Relaxed point defects in HgMoO4 (C2/c)

Each is one defect in a periodic cell, named by the atoms that it adds and removes. Nearby atoms may have rearranged, and its site needn't be the most stable one. Unless it was free, the lattice is the bulk crystal's, which may come from another functional.

One interstitial Mo atom (Hg12Mo13O48, charge +5, atomic moments summing to 0.9 μB), loosely relaxed in r2SCAN:
73
Lattice="3.8391 0 -9.5336 5.6393 9.2039 0.0354 5.6393 -9.2039 0.0354" pbc="T T T"
O 8.09 -0.756 -9.461
O 5.273 -2.385 -9.441
O 10.487 -2.418 -9.359
Hg 12.274 -1.47 -9.447
O 13.779 2.077 -9.39
O 8.194 5.41 -9.379
O 4.927 0.445 -9.21
O 10.798 4.058 -9.152
Mo 8.889 -1.884 -8.458
Mo 8.894 4.211 -8.442
Mo 8.989 -8.11 -8.247
Mo 5.719 -3.653 -8.188
O 7.148 -2.477 -7.526
O 13.043 0.493 -7.279
O 7.47 3.759 -7.291
O 9.749 -6.975 -7.229
O 6.879 -4.933 -7.188
O 9.59 -0.919 -7.234
Hg 11.31 -4.452 -7.087
O 7.25 1.063 -7.117
Hg 11.35 1.583 -7.085
O 9.935 5.497 -7.095
O 9.401 -3.634 -6.974
O 3.813 -0.582 -7.009
Hg 5.923 -0.672 -6.89
O 9.624 2.684 -6.946
O 7.138 6.916 -6.928
Mo 8.012 -4.2 -5.887
Mo 8.123 2.034 -5.94
Mo 8.008 7.985 -5.891
O 8.671 -5.478 -5.017
O 8.881 0.871 -4.953
O 6.511 2.55 -4.936
O 6.517 -3.606 -4.844
Hg 10.373 -1.572 -4.796
O 12.144 -0.571 -4.809
Hg 4.702 1.574 -4.763
O 8.871 6.973 -4.804
O 8.608 -2.624 -4.662
Hg 4.752 -4.634 -4.6
O 6.343 -0.799 -4.613
O 2.931 0.558 -4.595
O 8.567 3.62 -4.595
O 6.152 -7.019 -4.46
O 6.203 5.337 -4.537
Mo 7.09 -1.938 -3.554
Mo 6.996 4.161 -3.603
Mo 7.073 -8.091 -3.502
O 5.496 3.483 -2.578
O 5.628 -2.494 -2.52
O 8.071 -0.944 -2.536
Hg 9.307 1.143 -2.48
O 7.92 -7.072 -2.388
Hg 3.772 -1.629 -2.406
O 11.215 0.372 -2.386
Hg 3.749 4.522 -2.405
O 7.934 5.043 -2.402
O 7.557 2.287 -2.278
O 5.413 -5.249 -2.21
O 5.178 0.63 -2.231
O 7.711 -3.585 -2.14
O 2.017 -0.62 -2.11
O 5.454 6.81 -2.078
Mo 6.01 1.765 -1.28
Mo 6.211 -4.174 -1.09
Mo 6.142 8.022 -1.141
Hg 9.008 3.751 -0.884
O 4.61 -3.61 -0.154
O 10.298 -0.664 -0.093
O 6.845 0.882 -0.077
O 4.679 2.669 -0.146
O 7.045 -5.223 -0.004
Hg 2.758 1.668 -0.036

O in place of one Hg atom (Hg11Mo12O49, charge +2), loosely relaxed in r2SCAN:
72
Lattice="3.8391 0 -9.5336 5.6393 9.2039 0.0354 5.6393 -9.2039 0.0354" pbc="T T T"
O 8.127 -0.956 -9.476
Hg 12.23 4.569 -9.478
O 8.147 -6.98 -9.364
O 4.812 0.51 -9.403
O 10.368 3.562 -9.373
O 8.119 5.288 -9.405
O 10.504 -2.547 -9.325
O 8.36 2.307 -9.235
O 7.433 1.336 -8.836
Mo 9.082 -8.027 -8.342
Mo 8.973 -1.916 -8.339
Mo 8.982 4.346 -8.268
O 7.436 1.105 -7.492
O 7.453 -2.511 -7.292
O 9.747 -0.762 -7.316
O 13.156 0.527 -7.29
O 4.297 2.223 -7.274
O 9.874 5.425 -7.295
Hg 11.267 -4.627 -7.176
Hg 5.686 -1.525 -7.157
O 7.522 3.766 -7.183
O 7.19 6.974 -7.097
O 7.127 -5.262 -6.998
O 9.519 -3.594 -6.961
O 3.927 -0.528 -6.992
Hg 11.469 1.62 -7.018
O 9.685 2.68 -6.8
Mo 8.004 8.027 -5.987
Mo 8.004 -4.216 -5.938
Mo 8.162 2.166 -5.857
O 8.693 0.767 -5.09
O 6.508 2.51 -5.012
O 8.862 -5.28 -4.897
O 6.508 -3.55 -4.906
O 12.139 -0.56 -4.934
O 8.848 6.951 -4.942
Hg 4.712 1.511 -4.838
Hg 10.382 -1.558 -4.717
O 6.175 -6.996 -4.595
Hg 4.766 -4.579 -4.646
O 2.938 0.537 -4.631
O 6.237 5.272 -4.589
O 8.587 -2.507 -4.549
O 6.263 -0.767 -4.535
O 8.618 3.54 -4.512
Mo 7.099 -8.014 -3.534
Mo 7.08 -1.879 -3.509
Mo 6.977 4.188 -3.506
O 7.942 -6.932 -2.534
O 5.539 -2.515 -2.533
O 11.22 0.544 -2.477
O 5.504 3.582 -2.484
O 7.893 5.189 -2.465
Hg 9.328 -4.657 -2.356
Hg 3.779 -1.502 -2.406
O 7.937 -0.868 -2.391
O 1.977 -0.568 -2.318
O 5.217 -5.323 -2.243
O 7.582 -3.63 -2.19
Hg 9.484 1.543 -2.224
O 7.605 2.376 -2.21
O 5.239 7.008 -2.216
O 5.15 0.892 -2.093
Mo 6.073 -4.272 -1.16
Mo 6.163 8.035 -1.177
Mo 6.167 1.855 -1.121
O 7.016 6.938 -0.159
O 6.919 -5.303 -0.101
O 4.559 -3.658 -0.137
O 10.242 -0.573 -0.119
O 6.935 0.762 -0.068
Hg 8.465 -1.564 0.044

O in place of one Hg atom (Hg11Mo12O49, charge +4), loosely relaxed in r2SCAN:
72
Lattice="3.8391 0 -9.5336 5.6393 9.2039 0.0354 5.6393 -9.2039 0.0354" pbc="T T T"
O 10.581 -2.522 -9.381
Hg 12.396 -1.559 -9.439
O 10.125 3.414 -9.445
O 8.05 5.226 -9.364
O 8.119 -7.079 -9.347
O 6.069 1.564 -9.264
O 5.013 0.531 -9.215
Mo 8.987 -1.944 -8.543
Mo 8.939 -8.039 -8.2
Mo 8.92 4.294 -8.209
O 9.629 -0.682 -7.612
O 7.463 -2.482 -7.498
O 9.817 -6.918 -7.264
O 9.856 5.404 -7.312
O 7.122 -5.203 -7.207
Hg 11.26 -4.603 -7.186
O 7.445 3.653 -7.24
O 9.533 -3.495 -7.108
Hg 5.787 -1.39 -7.082
O 13.12 0.534 -7.089
Hg 11.326 1.546 -7.027
O 9.552 2.563 -6.988
O 3.988 -0.44 -6.76
O 7.191 0.836 -6.825
O 7.482 6.943 -6.706
Mo 7.979 -4.162 -6.106
Mo 8.067 1.94 -5.875
Mo 8.169 8.114 -5.702
O 8.845 -5.216 -5.072
O 6.529 -3.521 -5.046
O 6.564 2.64 -4.873
Hg 4.772 -4.521 -4.766
Hg 10.424 -1.47 -4.775
O 12.227 -0.477 -4.783
O 8.997 0.941 -4.815
O 8.626 -2.423 -4.715
Hg 4.811 1.652 -4.64
O 8.628 3.725 -4.596
O 6.34 5.5 -4.565
O 6.214 -0.799 -4.453
O 6.391 -6.947 -4.437
O 3.394 -2.041 -4.442
O 3.055 0.637 -4.393
Mo 7.197 -1.888 -3.553
Mo 7.105 4.342 -3.575
Mo 7.169 -8.034 -3.394
O 5.623 3.67 -2.571
O 5.614 -2.573 -2.531
O 8.045 -0.88 -2.458
Hg 9.427 -4.615 -2.436
Hg 3.842 -1.597 -2.376
O 11.329 0.45 -2.383
Hg 9.595 1.535 -2.388
O 5.334 -5.472 -2.268
O 7.608 -3.654 -2.324
O 2.026 -0.682 -2.258
O 7.76 2.436 -2.317
O 7.979 5.229 -2.349
O 2.282 2.257 -2.198
O 5.256 6.881 -2.162
O 5.19 1.059 -1.979
Mo 6.111 -4.339 -1.229
Mo 6.42 1.934 -1.177
Mo 6.152 7.902 -1.146
O 2.964 1.432 -0.719
O 4.268 -1.086 -0.37
O 4.627 -3.735 -0.24
O 7.001 -5.259 -0.102
O 7.162 0.805 -0.126
O 7.07 6.859 -0.125
Hg 8.298 4.646 0.037
O 10.423 -0.625 0.063

O in place of one Hg atom (Hg11Mo12O49, charge -2), loosely relaxed in r2SCAN:
72
Lattice="3.8391 0 -9.5336 5.6393 9.2039 0.0354 5.6393 -9.2039 0.0354" pbc="T T T"
Hg 6.659 -4.615 -9.468
O 8.13 -6.988 -9.366
O 4.804 0.572 -9.43
O 10.494 -2.526 -9.309
O 8.221 -0.774 -9.296
O 8.262 5.243 -9.342
O 10.597 3.501 -9.226
Mo 9.08 -8.048 -8.365
Mo 9.006 -1.877 -8.271
Mo 9.033 4.179 -8.241
O 7.497 -2.526 -7.251
O 13.14 0.464 -7.293
O 9.846 -6.986 -7.213
Hg 5.734 -1.502 -7.154
O 9.894 -0.884 -7.17
O 7.529 3.636 -7.196
Hg 5.654 4.455 -7.196
O 9.964 5.234 -7.231
Hg 11.362 1.467 -7.144
O 3.941 -0.553 -7.032
O 7.243 6.881 -7.022
O 7.182 -5.328 -6.92
O 9.541 -3.689 -6.945
O 7.167 0.809 -6.885
O 9.568 2.458 -6.912
Mo 8.045 8.002 -5.998
Mo 8.04 -4.263 -5.882
Mo 8.042 1.87 -5.881
O 6.503 -3.625 -4.883
O 12.176 -0.653 -4.906
O 6.503 2.503 -4.85
O 8.961 7 -4.93
O 8.874 -5.294 -4.787
O 8.886 0.818 -4.811
Hg 4.705 1.54 -4.789
Hg 10.405 -1.635 -4.664
O 2.919 0.562 -4.659
O 11.692 2.083 -4.706
Hg 10.34 4.605 -4.71
O 8.578 -2.539 -4.556
O 6.21 -0.854 -4.592
O 6.168 5.27 -4.591
O 8.562 3.612 -4.536
Mo 6.999 -8.063 -3.636
Mo 7.07 -1.904 -3.533
Mo 7.024 4.237 -3.505
O 7.705 -6.855 -2.691
O 5.513 -2.447 -2.507
O 7.929 -0.839 -2.498
O 11.168 0.484 -2.539
O 7.9 5.313 -2.488
Hg 3.768 -1.425 -2.358
O 5.607 3.6 -2.42
O 5.153 -5.242 -2.252
O 1.979 -0.497 -2.284
Hg 9.465 1.544 -2.302
O 7.539 -3.597 -2.168
O 5.289 0.868 -2.207
O 7.702 2.527 -2.159
Hg 3.558 4.264 -2.104
O 5.286 7.006 -2.15
Mo 6.007 -4.186 -1.18
Mo 6.2 1.875 -1.158
Mo 6.16 8.085 -1.125
O 3.422 2.582 -0.566
O 4.501 -3.491 -0.179
O 6.74 -5.235 -0.056
O 1.414 -2.177 -0.131
O 10.201 -0.582 -0.116
O 7.061 0.785 -0.128
Hg 8.446 -1.567 0.031
O 4.713 2.462 -0.002

O in place of one Hg atom (Hg11Mo12O49, charge +1, atomic moments summing to 0.9 μB), loosely relaxed in r2SCAN:
72
Lattice="3.8391 0 -9.5336 5.6393 9.2039 0.0354 5.6393 -9.2039 0.0354" pbc="T T T"
Hg 12.262 4.537 -9.462
O 8.14 -7.01 -9.371
O 8.148 -0.935 -9.443
O 4.843 0.534 -9.39
O 10.388 3.557 -9.374
O 8.161 5.297 -9.397
O 10.506 -2.562 -9.32
O 8.359 2.343 -9.256
O 7.365 1.433 -8.875
Mo 9.114 -8.057 -8.36
Mo 8.989 -1.907 -8.325
Mo 9.007 4.342 -8.268
O 7.378 1.133 -7.562
O 7.464 -2.518 -7.29
O 9.781 -0.78 -7.295
O 13.162 0.481 -7.275
O 9.9 5.404 -7.273
O 9.906 -6.985 -7.23
Hg 11.262 -4.654 -7.189
Hg 5.695 -1.531 -7.173
O 7.54 3.767 -7.183
O 7.129 -5.272 -6.985
O 9.522 -3.613 -6.961
O 3.931 -0.545 -6.996
Hg 11.487 1.579 -7.006
O 7.196 6.911 -7.01
O 9.696 2.652 -6.808
Mo 8.012 8.009 -5.968
Mo 8.007 -4.217 -5.936
Mo 8.169 2.2 -5.854
O 8.655 0.743 -5.171
O 6.504 2.511 -5.037
O 8.861 -5.272 -4.878
O 6.506 -3.555 -4.915
O 12.146 -0.58 -4.908
Hg 4.7 1.511 -4.863
O 8.893 6.963 -4.91
Hg 10.379 -1.556 -4.708
O 6.166 -7.025 -4.569
Hg 4.767 -4.568 -4.648
O 8.577 -2.494 -4.567
O 6.21 -0.777 -4.607
O 2.939 0.531 -4.599
O 6.237 5.254 -4.596
O 8.625 3.53 -4.506
Mo 7.052 -1.848 -3.552
Mo 7.105 -8.031 -3.502
Mo 6.975 4.184 -3.5
O 7.934 -6.929 -2.509
O 5.538 -2.493 -2.538
O 7.897 -0.789 -2.497
O 11.207 0.531 -2.464
O 5.497 3.596 -2.479
O 7.894 5.195 -2.476
Hg 9.332 -4.62 -2.359
Hg 3.763 -1.499 -2.387
O 1.966 -0.555 -2.284
O 5.231 -5.298 -2.248
O 7.592 -3.583 -2.195
Hg 9.475 1.53 -2.208
O 7.596 2.383 -2.224
O 5.266 6.984 -2.194
O 5.139 0.896 -2.094
Mo 6.085 -4.246 -1.167
Mo 6.163 1.858 -1.13
Mo 6.136 8.039 -1.14
O 6.947 -5.287 -0.125
O 4.564 -3.662 -0.14
O 10.207 -0.587 -0.115
O 6.925 0.764 -0.081
O 7.014 6.948 -0.126
Hg 8.444 -1.568 0.036

O in place of one Hg atom (Hg11Mo12O49, charge -1, atomic moments summing to 0.8 μB), loosely relaxed in r2SCAN:
72
Lattice="3.8391 0 -9.5336 5.6393 9.2039 0.0354 5.6393 -9.2039 0.0354" pbc="T T T"
O 8.438 2.338 -9.46
Hg 12.266 4.551 -9.461
O 4.806 0.575 -9.426
O 10.501 -2.557 -9.323
O 8.207 -0.824 -9.342
O 13.726 2.189 -9.349
O 10.495 3.491 -9.281
O 8.192 5.163 -9.338
Mo 9.066 -8.047 -8.373
Mo 9.01 -1.896 -8.291
Mo 9.039 4.204 -8.191
O 7.495 -2.507 -7.256
O 13.129 0.467 -7.285
O 9.826 -6.971 -7.239
Hg 5.736 -1.473 -7.161
O 9.878 -0.863 -7.217
O 7.527 3.65 -7.159
Hg 5.655 4.486 -7.178
O 9.922 5.308 -7.22
Hg 11.374 1.485 -7.09
O 7.144 -5.289 -6.969
O 9.538 -3.67 -6.966
O 3.934 -0.535 -7.026
O 7.237 6.888 -6.999
O 7.201 0.826 -6.914
O 9.583 2.499 -6.907
Mo 8.035 8.02 -5.981
Mo 8.02 -4.241 -5.924
Mo 8.041 1.889 -5.886
O 8.871 -5.296 -4.864
O 6.512 -3.612 -4.884
O 12.168 -0.612 -4.902
O 6.506 2.51 -4.854
O 8.947 7.022 -4.903
O 8.893 0.85 -4.811
Hg 4.705 1.553 -4.807
Hg 4.716 -4.584 -4.713
Hg 10.387 -1.571 -4.681
O 2.928 0.576 -4.655
O 6.236 -0.834 -4.595
O 11.732 2.133 -4.648
O 6.168 5.283 -4.568
O 8.593 -2.538 -4.543
O 8.564 3.641 -4.524
Mo 7.047 -8.027 -3.596
Mo 7.07 -1.897 -3.536
Mo 7.028 4.23 -3.52
O 7.802 -6.836 -2.661
O 5.542 -2.49 -2.514
O 7.92 -0.842 -2.478
O 11.201 0.51 -2.51
O 7.879 5.28 -2.461
Hg 3.782 -1.467 -2.361
O 5.539 3.589 -2.434
Hg 9.362 -4.662 -2.305
O 2.001 -0.503 -2.278
Hg 9.474 1.549 -2.298
O 5.178 -5.28 -2.24
O 7.596 -3.638 -2.162
O 5.271 0.847 -2.2
O 7.661 2.496 -2.174
O 5.295 7.003 -2.155
Mo 6.039 -4.232 -1.167
Mo 6.214 1.836 -1.17
Mo 6.173 8.081 -1.128
O 3.38 2.414 -0.434
O 4.515 -3.567 -0.171
O 6.791 -5.284 -0.065
O 1.419 -2.19 -0.133
O 10.212 -0.605 -0.105
O 6.99 0.746 -0.106
Hg 8.465 -1.609 0.046

O in place of one Mo atom (Hg12Mo11O49, charge +2), loosely relaxed in r2SCAN:
72
Lattice="3.8391 0 -9.5336 5.6393 9.2039 0.0354 5.6393 -9.2039 0.0354" pbc="T T T"
Hg 6.635 -4.55 -9.515
O 5.008 0.297 -9.488
Hg 12.35 -1.529 -9.41
O 8.146 -0.819 -9.417
O 10.5 3.615 -9.366
O 8.133 5.318 -9.394
O 10.532 -2.504 -9.328
O 8.36 -6.728 -9.196
O 8.909 -7.388 -8.254
Mo 8.985 -1.882 -8.339
Mo 8.985 4.261 -8.336
O 9.521 -6.706 -7.374
O 7.466 -2.488 -7.33
O 9.845 -0.846 -7.264
O 7.478 3.666 -7.29
O 9.856 5.301 -7.278
Hg 5.701 -1.473 -7.177
Hg 11.36 -4.513 -7.1
O 7.135 0.915 -7.125
O 7.119 -5.242 -7.016
O 12.928 0.401 -7.032
Hg 11.264 1.481 -6.991
O 9.538 2.548 -6.965
O 7.258 6.922 -7.029
O 9.546 -3.583 -6.943
O 3.952 -0.512 -6.836
Mo 7.997 1.918 -5.991
Mo 8.089 8.039 -5.974
Mo 8.021 -4.232 -5.945
O 8.822 0.819 -4.964
O 8.86 -5.323 -4.918
O 6.512 -3.599 -4.903
O 12.135 -0.5 -4.866
O 6.491 2.525 -4.947
O 8.784 6.973 -4.784
Hg 10.388 -1.55 -4.711
Hg 4.741 1.5 -4.734
Hg 10.366 4.607 -4.73
O 8.601 -2.539 -4.576
O 2.954 0.53 -4.551
O 8.595 3.583 -4.585
O 6.259 5.308 -4.585
O 6.273 -6.923 -4.508
O 6.266 -0.828 -4.532
Mo 7.102 -8.034 -3.498
Mo 7.105 -1.928 -3.514
Mo 7.09 4.221 -3.547
O 5.58 -2.565 -2.517
O 11.229 0.519 -2.48
O 5.584 3.583 -2.533
O 7.963 5.24 -2.466
Hg 3.792 -1.598 -2.407
O 7.983 -0.928 -2.406
O 2.345 2.165 -2.394
Hg 3.801 4.57 -2.369
Hg 9.435 1.473 -2.333
O 5.26 6.977 -2.293
O 5.247 -5.328 -2.156
O 7.639 -3.681 -2.196
O 2.019 -0.61 -2.238
O 5.267 0.839 -2.195
O 7.667 2.468 -2.17
Mo 6.143 -4.273 -1.135
Mo 6.146 1.88 -1.136
Mo 6.141 7.933 -1.125
O 7.003 -5.325 -0.08
O 4.623 -3.609 -0.118
O 10.309 -0.593 -0.146
O 6.979 0.817 -0.065
Hg 2.862 1.382 -0.112
O 4.599 2.498 -0.124
O 6.978 6.793 -0.137

O in place of one Mo atom (Hg12Mo11O49, charge +4, atomic moments summing to 1.7 μB), loosely relaxed in r2SCAN:
72
Lattice="3.8391 0 -9.5336 5.6393 9.2039 0.0354 5.6393 -9.2039 0.0354" pbc="T T T"
Hg 12.387 -1.556 -9.456
O 8.282 -0.774 -9.464
O 10.588 -2.53 -9.36
O 8.146 5.298 -9.392
O 10.558 3.583 -9.326
O 13.467 2.179 -9.067
Mo 9.125 -1.818 -8.428
Mo 9.012 4.254 -8.324
O 8.391 -7.684 -8.202
O 7.38 -2.375 -7.444
Hg 5.596 -1.325 -7.264
O 9.881 -0.789 -7.296
O 13.181 0.908 -7.267
O 7.453 3.667 -7.323
O 9.895 5.291 -7.269
O 7.049 0.92 -7.168
Hg 11.24 1.627 -7.227
O 7.248 -5.157 -7.072
Hg 11.44 -4.368 -7.102
O 9.471 2.546 -6.961
O 7.299 7.128 -7.024
O 9.545 -3.539 -6.936
O 3.941 -0.368 -6.645
Mo 7.806 -3.779 -6.265
Mo 7.954 1.839 -5.996
O 9.526 -6.171 -5.758
Mo 8.153 7.989 -5.774
O 8.872 -5.422 -5.005
O 6.485 -3.667 -4.979
O 8.784 0.687 -5.043
O 12.179 -0.502 -4.911
O 6.502 2.404 -4.876
Hg 10.417 -1.572 -4.756
Hg 10.309 4.533 -4.768
O 8.844 6.8 -4.755
O 6.316 -6.908 -4.723
O 8.617 -2.647 -4.61
O 6.274 -0.958 -4.576
O 8.565 3.483 -4.577
O 6.223 5.204 -4.64
Hg 4.888 1.172 -4.513
O 2.965 0.402 -4.39
Mo 6.998 -8.007 -3.599
Mo 7.071 4.167 -3.559
Mo 7.149 -1.982 -3.499
O 11.185 0.491 -2.578
O 7.864 -6.984 -2.499
O 5.609 -2.622 -2.52
O 8.001 -0.927 -2.464
O 5.575 3.543 -2.516
O 7.929 5.241 -2.514
Hg 9.383 1.435 -2.397
O 5.298 6.892 -2.409
Hg 3.879 -1.543 -2.291
Hg 3.83 4.567 -2.315
O 5.252 -5.378 -2.207
O 7.638 -3.734 -2.222
O 5.272 0.78 -2.185
O 7.659 2.464 -2.141
O 2.082 -0.479 -1.988
Mo 6.096 -4.306 -1.191
Mo 6.135 1.844 -1.111
Mo 6.01 7.823 -1.139
O 1.801 0.025 -0.638
O 4.617 -3.601 -0.183
O 10.344 -0.611 -0.126
O 6.995 0.764 -0.083
O 4.693 2.513 -0.077
Hg 8.418 4.665 -0.116
O 6.82 6.695 -0.121
O 6.913 -5.356 -0.041
Hg 2.628 1.974 -0.047

O in place of one Mo atom (Hg12Mo11O49, charge -2), loosely relaxed in r2SCAN:
72
Lattice="3.8391 0 -9.5336 5.6393 9.2039 0.0354 5.6393 -9.2039 0.0354" pbc="T T T"
O 5.047 0.32 -9.465
Hg 12.258 4.659 -9.477
Hg 12.321 -1.513 -9.41
O 8.199 -0.845 -9.409
O 8.136 5.242 -9.377
O 10.53 -2.524 -9.305
O 10.518 3.586 -9.329
O 8.355 -6.788 -9.174
O 8.995 -7.515 -8.302
Mo 8.998 -1.894 -8.315
Mo 8.989 4.195 -8.313
O 9.653 -6.809 -7.418
O 7.46 -2.516 -7.328
O 7.461 3.573 -7.301
Hg 5.667 -1.509 -7.23
O 9.803 -0.846 -7.225
O 9.828 5.247 -7.244
Hg 11.366 -4.55 -7.115
O 12.966 0.362 -7.14
O 7.144 -5.26 -6.971
O 9.548 -3.614 -6.955
O 7.209 0.793 -6.954
Hg 11.321 1.449 -7.015
O 7.144 6.85 -6.999
O 3.897 -0.626 -6.896
O 9.549 2.496 -6.947
Mo 7.989 8.039 -6.028
Mo 8.027 -4.214 -5.935
Mo 8.045 1.876 -5.921
O 8.891 -5.277 -4.891
O 6.505 -3.6 -4.901
O 6.495 2.51 -4.93
O 12.143 -0.527 -4.799
O 8.878 0.853 -4.823
Hg 4.71 1.518 -4.85
O 8.755 7.001 -4.821
Hg 10.35 4.634 -4.731
O 8.583 -2.512 -4.58
Hg 10.401 -1.544 -4.599
O 6.217 -0.834 -4.604
O 2.938 0.576 -4.648
O 8.581 3.613 -4.582
O 6.196 5.262 -4.598
O 6.169 -6.959 -4.54
Mo 7.071 -1.887 -3.551
Mo 7.079 -8.042 -3.541
Mo 7.072 4.223 -3.547
O 7.994 -6.96 -2.543
O 5.561 -2.516 -2.523
Hg 3.742 -1.55 -2.493
O 7.925 -0.837 -2.493
O 5.566 3.606 -2.513
O 7.941 5.265 -2.494
O 11.219 0.594 -2.428
Hg 3.795 4.626 -2.365
O 1.999 -0.536 -2.295
O 5.281 0.845 -2.262
O 5.382 7.019 -2.278
O 5.255 -5.28 -2.202
O 7.642 -3.604 -2.198
Hg 9.443 1.527 -2.235
O 7.655 2.512 -2.164
Mo 6.123 -4.217 -1.161
Mo 6.108 1.877 -1.167
Mo 6.152 8.038 -1.056
O 10.241 -0.608 -0.198
O 7.005 -5.264 -0.126
O 4.599 -3.613 -0.143
O 6.952 0.804 -0.13
Hg 2.833 1.437 -0.073
O 4.599 2.493 -0.147
O 6.968 6.823 -0.095

O in place of one Mo atom (Hg12Mo11O49, charge -4), loosely relaxed in r2SCAN:
72
Lattice="3.8391 0 -9.5336 5.6393 9.2039 0.0354 5.6393 -9.2039 0.0354" pbc="T T T"
O 8.368 2.511 -9.5
Hg 6.699 -4.715 -9.44
O 8.084 -0.91 -9.394
O 10.51 -2.455 -9.296
O 13.263 2.121 -9.297
O 8.204 5.262 -9.27
O 10.535 3.504 -9.196
Hg 6.291 1.816 -9.081
O 8.292 -7.759 -8.322
Mo 8.983 -1.862 -8.292
Mo 9.054 4.209 -8.191
O 12.955 0.428 -7.629
O 4.982 2.778 -7.469
O 7.422 -2.513 -7.318
Hg 5.629 -1.583 -7.256
O 9.749 -0.748 -7.243
O 9.98 5.294 -7.191
Hg 11.309 1.484 -7.121
O 7.652 3.673 -7.075
O 7.094 6.909 -7.059
O 3.84 -0.694 -7.013
O 7.298 -5.26 -6.913
O 9.534 -3.446 -6.867
O 7.266 0.847 -6.92
Hg 5.812 4.786 -6.925
O 9.642 2.549 -6.741
Hg 4.188 1.738 -5.956
Mo 8.012 7.974 -6.001
Mo 8.071 -4.128 -5.877
Mo 8.064 1.863 -5.759
O 12.129 -0.4 -5.151
O 6.499 -3.573 -4.889
O 8.687 6.875 -4.876
O 8.948 -5.119 -4.768
O 3.029 0.525 -4.751
O 8.935 0.748 -4.757
Hg 4.805 -4.694 -4.697
O 6.636 2.426 -4.749
O 6.401 -6.892 -4.617
O 8.535 -2.372 -4.571
O 6.085 -0.868 -4.607
Hg 10.437 -1.429 -4.501
O 6.304 5.145 -4.518
O 8.731 3.481 -4.384
Mo 7.174 -8.06 -3.592
Mo 7.04 -1.82 -3.549
Mo 7.113 4.065 -3.428
O 1.939 -0.756 -2.654
O 11.242 0.54 -2.657
O 5.561 -2.51 -2.464
Hg 3.78 -1.518 -2.461
O 7.821 -0.7 -2.503
O 2.359 2.11 -2.483
O 8.07 5.113 -2.444
O 5.325 6.969 -2.441
O 5.567 3.66 -2.347
Hg 3.892 4.836 -2.278
O 5.37 -5.318 -2.151
O 7.67 -3.477 -2.201
O 5.072 0.879 -2.175
Hg 9.446 1.434 -2.054
O 7.545 2.402 -2.057
Mo 6.16 -4.166 -1.151
Mo 6.225 7.992 -1.164
Mo 5.939 1.852 -1.071
O 10.258 -0.702 -0.37
O 6.931 6.687 -0.256
O 7.19 -5.119 -0.167
O 1.368 0.144 -0.249
O 4.653 -3.679 -0.076
O 6.745 0.698 -0.076
Hg 8.477 -1.522 0.013

O in place of one Mo atom (Hg12Mo11O49, charge -6), loosely relaxed in r2SCAN:
72
Lattice="3.8391 0 -9.5336 5.6393 9.2039 0.0354 5.6393 -9.2039 0.0354" pbc="T T T"
Hg 12.421 -1.523 -9.397
O 8.247 -0.788 -9.392
O 5.241 0.052 -9.449
O 10.626 -2.463 -9.253
O 10.474 3.482 -9.282
O 8.163 5.186 -9.343
Hg 6.243 1.84 -9.103
O 7.889 -7.204 -8.459
Mo 9.064 -1.808 -8.295
Mo 9.032 4.133 -8.26
O 4.848 2.757 -7.494
Hg 11.603 1.708 -7.36
O 7.477 -2.337 -7.309
Hg 5.638 -1.516 -7.198
O 9.893 -0.752 -7.237
O 7.609 3.487 -7.239
O 9.878 5.23 -7.213
O 7.042 -5.004 -7.039
O 3.791 -0.824 -7.01
O 12.788 -0.076 -7.036
O 9.483 -3.47 -6.902
O 7.346 0.75 -6.928
O 9.687 2.458 -6.884
Hg 5.757 4.631 -6.865
O 7.108 6.482 -6.781
Hg 3.954 1.638 -6.103
Mo 7.973 -4.047 -5.955
Mo 7.901 7.849 -5.988
Mo 8.171 1.826 -5.85
O 8.738 -5.191 -4.907
O 6.462 -3.407 -4.901
O 6.688 2.408 -4.853
Hg 4.688 -4.434 -4.766
O 9.028 0.795 -4.75
O 8.932 6.94 -4.783
O 6.296 -7.102 -4.66
O 2.992 0.488 -4.686
O 8.557 -2.401 -4.589
O 12.236 -0.773 -4.618
O 8.698 3.574 -4.565
Hg 10.403 -1.549 -4.514
O 6.224 -0.711 -4.526
O 6.085 5.051 -4.453
Mo 7.143 -8.121 -3.549
Mo 7.103 -1.765 -3.513
Mo 7.071 3.951 -3.525
O 7.971 -7.021 -2.504
Hg 3.796 -1.538 -2.531
O 8.008 -0.73 -2.47
O 8.024 5.04 -2.547
O 5.648 -2.411 -2.442
O 11.285 0.548 -2.445
O 5.493 3.529 -2.412
O 5.365 -5.169 -2.283
O 2.018 -0.647 -2.342
Hg 3.807 4.66 -2.317
O 7.705 -3.478 -2.199
O 5.118 0.74 -2.214
O 7.499 2.378 -2.192
O 5.34 7.005 -2.236
Hg 9.477 1.518 -1.997
Mo 6.156 -4.129 -1.161
Mo 5.914 1.809 -1.145
Mo 6.256 7.989 -1.033
O 7.154 -5.157 -0.207
O 10.317 -0.604 -0.186
O 7.007 6.635 -0.171
O 4.153 -6.412 -0.105
O 4.704 -3.513 -0.144
O 6.883 0.771 -0.147
O 4.485 2.42 -0.089
Hg 8.404 4.672 -0.088
